Relaxed point defects in Sc3N3V2Mn4 (I4/mmm)

Each is one defect in a periodic cell, named by the atoms that it adds and removes. Nearby atoms may have rearranged, and its site needn't be the most stable one. Unless it was free, the lattice is the bulk crystal's, which may come from another functional.

One N vacancy (Mn36N26Sc27V18, net moment 0.6 μB), relaxed in r2SCAN:
107
Lattice="9.5746 0 0 -4.7873 -4.7873 15.2503 0 -19.1492 30.5006" pbc="T T T"
Sc 3.185 0 0.003
Sc 6.39 0 0.003
Mn 0 -3.187 7.002
Mn 3.194 -3.194 7.006
Mn 6.381 -3.194 7.006
Mn 1.593 -4.787 8.251
Mn 4.787 -4.787 8.253
Mn 7.982 -4.787 8.251
Mn 0 -3.191 9.941
Mn 3.191 -3.191 9.941
Mn 6.383 -3.191 9.941
V -1.594 -4.787 10.992
V 1.594 -4.787 10.992
V 4.787 -4.787 10.99
N 1.596 -7.978 13.006
N 4.787 -7.978 13.004
N 7.978 -7.978 13.006
Sc 0 -6.38 13.048
Sc 3.185 -6.39 13.035
Sc 6.39 -6.39 13.035
N -1.597 -4.787 13.004
N 1.597 -4.787 13.004
N 4.787 -4.787 13.019
Sc 1.591 -7.983 15.24
Sc 7.983 -7.983 15.24
N 0 -6.384 15.249
Sc 4.787 -4.787 15.162
Sc 4.787 -7.972 15.253
N -3.199 -6.375 15.26
N 3.199 -6.375 15.26
Sc 0 -9.575 17.456
Sc 3.191 -9.575 17.451
Sc 6.383 -9.575 17.451
N -1.596 -7.978 17.484
N 1.596 -7.978 17.484
N 4.787 -7.964 17.486
Sc -3.14 -6.435 17.465
Sc 0 -6.383 17.451
Sc 3.14 -6.435 17.465
V 1.587 -11.162 19.52
V 4.787 -11.175 19.504
V 7.988 -11.162 19.52
V -1.587 -7.988 19.52
V 1.587 -7.988 19.52
V 4.787 -7.974 19.504
Mn 0 -12.772 20.567
Mn 3.182 -12.756 20.564
Mn 6.393 -12.756 20.564
Mn -3.197 -9.575 20.567
Mn 0 -9.575 20.57
Mn 3.197 -9.575 20.567
Mn -1.594 -11.168 22.256
Mn 1.594 -11.168 22.256
Mn 4.787 -11.175 22.252
Mn 0 -12.769 23.501
Mn 3.19 -12.765 23.503
Mn 6.384 -12.765 23.503
Mn 1.596 -14.362 25.192
Mn 4.787 -14.362 25.19
Mn 7.978 -14.362 25.192
Mn -1.596 -11.171 25.191
Mn 1.596 -11.171 25.191
Mn 4.787 -11.171 25.192
V 0 -15.956 26.243
V 3.193 -15.956 26.243
V 6.382 -15.956 26.243
V -3.193 -12.767 26.243
V 0 -12.768 26.243
V 3.193 -12.767 26.243
Sc 4.787 -17.556 28.298
Sc 1.602 -17.547 28.285
Sc 7.972 -17.547 28.285
N 0 -15.959 28.254
N 3.191 -15.958 28.257
N 6.383 -15.958 28.257
Sc -1.593 -14.362 28.298
Sc 1.593 -14.362 28.298
Sc 4.787 -14.362 28.29
N -1.588 -17.561 30.51
N 1.588 -17.561 30.51
N 4.787 -17.552 30.499
Sc 0 -15.964 30.503
Sc 3.196 -15.953 30.491
Sc 6.379 -15.953 30.491
N -1.597 -14.362 30.499
N 1.597 -14.362 30.499
N 4.787 -14.362 30.496
N 3.177 -19.149 32.737
N 6.398 -19.149 32.737
Sc 4.787 -17.553 32.701
Sc -1.648 -17.501 32.715
Sc 1.648 -17.501 32.715
N -3.191 -15.958 32.734
N 0 -15.972 32.737
N 3.191 -15.958 32.734
V 0 -19.149 34.793
V 3.187 -19.149 34.754
V 6.388 -19.149 34.754
Mn -1.606 -20.755 35.814
Mn 1.606 -20.755 35.814
Mn 4.787 -20.739 35.817
Mn -3.187 -19.149 37.503
Mn 0 -19.149 37.505
Mn 3.187 -19.149 37.503
Mn -1.597 -20.746 38.753
Mn 1.597 -20.746 38.753
Mn 4.787 -20.742 38.751
